Relaxed structures: F-43m CdS(110) on P31c Ge3N4(10-10)

2 cells of CdS(110) on 1 of Ge3N4(10-10), with [001] along [0001]; the film is strained by +1.2% and −1.0% in the plane and −0.4% along its normal. The learned potential PET-MAD placed the film on the substrate, for up to three pairs of terminations. DFT then relaxed up to 6 Å on each side of the interface, with the rest of the substrate held and the rest of the film rigid, and the same atoms of each slab alone.

The interface (22 Cd, 36 Ge, 48 N and 22 S atoms), relaxed in r2SCAN+rVV10:
128
Lattice="5.9356 0 0 0 8.2073 0 0 0 56" pbc="T T F"
Ge 5.858 0.799 6.679
N 1.714 1.063 6.825
N 2.252 4.078 7.034
N 4.511 1.734 7.31
N 0.108 7.285 7.261
Ge 2.747 2.467 7.374
N 3.145 6.63 7.651
Ge 1.814 7.738 7.921
Ge 2.812 4.948 8.497
Ge 4.748 6.827 8.484
Ge 4.685 1.698 9.223
N 4.598 5.161 9.209
N 3.068 2.528 9.324
N 1.698 0.004 9.696
N 0.208 2.604 9.731
N 4.726 8.18 9.73
N 1.564 5.278 9.873
Ge 5.91 4.372 10.21
Ge 1.727 1.727 10.276
Ge 1.751 6.816 10.858
Ge 4.731 7.851 11.503
N 0.26 6.886 11.92
N 3.227 6.915 11.937
N 5.563 4.104 12.034
N 1.616 1.777 12.106
N 4.583 1.226 12.424
Ge 5.935 2.436 12.714
Ge 5.935 5.526 13.138
Ge 2.967 1.423 13.299
Ge 2.967 6.54 13.723
N 1.616 5.329 14.013
N 4.583 5.88 14.331
N 2.595 0 14.403
N 0.26 2.811 14.501
N 3.227 2.782 14.517
Ge 1.762 3.767 14.972
Ge 4.73 2.712 15.581
Ge 2.967 0.245 16.187
Ge 4.73 5.831 16.163
N 4.583 1.101 16.454
N 1.767 4.104 16.773
N 4.735 4.104 16.773
N 0.26 6.717 16.789
N 3.227 6.717 16.756
N 1.616 1.101 17.091
Ge 5.935 0.245 17.358
Ge 1.762 5.831 17.382
Ge 1.762 2.712 17.964
Ge 4.73 3.767 18.573
N 0.26 2.782 19.028
N 3.227 2.811 19.044
N 5.563 0 19.142
N 1.616 5.88 19.214
N 4.583 5.329 19.532
Ge 5.935 6.54 19.822
Ge 5.935 1.423 20.246
Ge 2.967 5.526 20.407
Ge 2.967 2.436 20.831
N 1.616 1.226 21.121
N 4.583 1.777 21.439
N 2.595 4.104 21.511
N 0.26 6.915 21.608
N 3.227 6.886 21.625
Ge 1.763 7.856 22.067
Ge 4.719 6.817 22.676
Ge 4.709 1.762 23.279
Ge 2.931 4.359 23.324
N 4.521 5.267 23.653
N 4.698 0.024 23.813
N 3.169 2.605 23.821
N 1.769 8.167 23.847
N 0.107 2.57 24.275
N 1.63 5.167 24.315
Ge 1.743 1.681 24.422
Ge 5.812 4.844 24.935
Ge 1.763 6.809 25.108
Ge 4.749 7.775 25.573
N 0.107 6.578 25.893
Ge 5.735 2.36 26.236
N 1.522 1.577 26.255
N 3.121 7.162 26.296
N 5.293 4.046 26.489
N 4.578 1.048 26.666
Ge 2.8 0.647 27.139
Cd 4.407 5.559 27.835
S 2.257 4.35 28.435
S 2.77 0.307 29.269
Cd 3.642 2.705 29.474
S 5.238 6.311 30.344
Cd 1.096 4.593 30.624
Cd 0.65 0.164 30.654
S 5.572 2.43 30.915
Cd 3.982 6.352 32.599
S 2.366 0.126 32.663
S 2.467 4.322 32.727
Cd 3.823 2.18 32.791
Cd 0.943 0.171 34.751
S 5.386 2.224 34.75
Cd 0.943 4.275 34.751
S 5.386 6.327 34.75
S 2.418 0.172 36.815
Cd 3.911 2.223 36.816
S 2.418 4.275 36.815
Cd 3.911 6.327 36.816
Cd 0.943 0.171 38.881
S 5.386 2.224 38.88
Cd 0.943 4.275 38.881
S 5.386 6.327 38.88
S 2.418 0.172 40.945
Cd 3.911 2.223 40.946
S 2.418 4.275 40.945
Cd 3.911 6.327 40.946
Cd 0.943 0.171 43.011
S 5.386 2.224 43.01
Cd 0.943 4.275 43.011
S 5.386 6.327 43.01
Cd 3.863 2.236 45.012
Cd 3.863 6.34 45.012
S 2.374 0.186 45.107
S 2.374 4.289 45.107
S 5.367 2.25 47.069
S 5.367 6.354 47.069
Cd 0.913 0.198 47.247
Cd 0.913 4.302 47.247
Cd 3.472 2.254 48.67
Cd 3.472 6.358 48.67
S 2.299 0.201 49.332
S 2.299 4.305 49.332

The slab of P31c Ge3N4(10-10) alone (36 Ge and 48 N atoms), relaxed in r2SCAN+rVV10:
84
Lattice="5.9356 0 0 0 8.2073 0 0 0 33.6" pbc="T T F"
Ge 5.858 0.799 6.71
N 1.714 1.063 6.856
N 2.252 4.078 7.065
N 4.511 1.734 7.341
N 0.108 7.285 7.292
Ge 2.747 2.467 7.405
N 3.145 6.63 7.682
Ge 1.814 7.738 7.952
Ge 2.812 4.948 8.528
Ge 4.748 6.827 8.514
N 4.598 5.161 9.24
Ge 4.685 1.698 9.253
N 3.068 2.528 9.355
N 1.698 0.004 9.727
N 0.208 2.604 9.762
N 4.726 8.18 9.761
N 1.564 5.278 9.904
Ge 5.91 4.372 10.241
Ge 1.727 1.727 10.307
Ge 1.751 6.816 10.889
Ge 4.731 7.851 11.533
N 0.26 6.886 11.951
N 3.227 6.915 11.967
N 1.616 1.777 12.137
N 5.563 4.104 12.065
N 4.583 1.226 12.455
Ge 5.935 2.436 12.745
Ge 5.935 5.526 13.169
Ge 2.967 1.423 13.33
Ge 2.967 6.54 13.754
N 1.616 5.329 14.044
N 2.595 0 14.434
N 4.583 5.88 14.362
N 0.26 2.811 14.531
N 3.227 2.782 14.548
Ge 1.762 3.767 15.002
Ge 4.73 2.712 15.611
Ge 2.967 0.245 16.218
Ge 4.73 5.831 16.194
N 4.583 1.101 16.485
N 1.767 4.104 16.803
N 4.735 4.104 16.803
N 0.26 6.717 16.82
N 3.227 6.717 16.787
N 1.616 1.101 17.121
Ge 5.935 0.245 17.388
Ge 1.762 5.831 17.412
Ge 1.762 2.712 17.995
Ge 4.73 3.767 18.604
N 0.26 2.782 19.058
N 3.227 2.811 19.075
N 5.563 0 19.172
N 1.616 5.88 19.244
N 4.583 5.329 19.563
Ge 5.935 6.54 19.852
Ge 5.935 1.423 20.277
Ge 2.967 5.526 20.437
Ge 2.967 2.436 20.862
N 1.616 1.226 21.152
N 4.583 1.777 21.47
N 2.595 4.104 21.542
N 0.26 6.915 21.639
N 3.227 6.886 21.656
Ge 1.763 7.853 22.079
Ge 4.719 6.813 22.721
Ge 4.691 1.726 23.303
Ge 2.935 4.37 23.366
N 4.516 5.287 23.719
N 3.169 2.603 23.845
N 1.77 8.182 23.85
N 4.684 0.002 23.887
N 0.093 2.527 24.262
Ge 1.712 1.699 24.373
N 1.622 5.164 24.355
Ge 5.777 4.937 25.079
Ge 1.783 6.821 25.093
Ge 4.793 7.731 25.662
N 0.185 6.618 25.934
Ge 5.704 2.474 26.217
N 1.534 1.743 26.28
N 3.08 7.29 26.304
N 5.218 4.092 26.556
N 4.666 1.067 26.733
Ge 2.887 0.804 26.874

The strained slab of F-43m CdS(110) alone (22 Cd and 22 S atoms), relaxed in r2SCAN+rVV10:
44
Lattice="5.9356 0 0 0 8.2073 0 0 0 34.56" pbc="T T F"
S 2.301 0.174 6.828
S 2.301 4.278 6.828
Cd 3.476 2.227 7.483
Cd 3.476 6.331 7.483
Cd 0.918 0.172 8.916
Cd 0.918 4.276 8.916
S 5.37 2.224 9.089
S 5.37 6.327 9.089
S 2.378 0.166 11.055
Cd 3.867 2.217 11.146
S 2.378 4.269 11.055
Cd 3.867 6.321 11.146
Cd 0.947 0.159 13.151
S 5.389 2.212 13.15
Cd 0.947 4.263 13.151
S 5.389 6.315 13.15
S 2.421 0.16 15.215
Cd 3.914 2.211 15.216
S 2.421 4.263 15.215
Cd 3.914 6.314 15.216
Cd 0.947 0.159 17.281
S 5.389 2.212 17.28
Cd 0.947 4.263 17.281
S 5.389 6.315 17.28
S 2.421 0.16 19.345
Cd 3.914 2.211 19.346
S 2.421 4.263 19.345
Cd 3.914 6.314 19.346
Cd 0.947 0.159 21.411
S 5.389 2.212 21.41
Cd 0.947 4.263 21.411
S 5.389 6.315 21.41
Cd 3.866 2.224 23.413
Cd 3.866 6.328 23.413
S 2.377 0.174 23.507
S 2.377 4.277 23.507
S 5.371 2.238 25.469
S 5.371 6.342 25.469
Cd 0.917 0.186 25.647
Cd 0.917 4.29 25.647
Cd 3.475 2.242 27.07
Cd 3.475 6.346 27.07
S 2.302 0.189 27.732
S 2.302 4.293 27.732
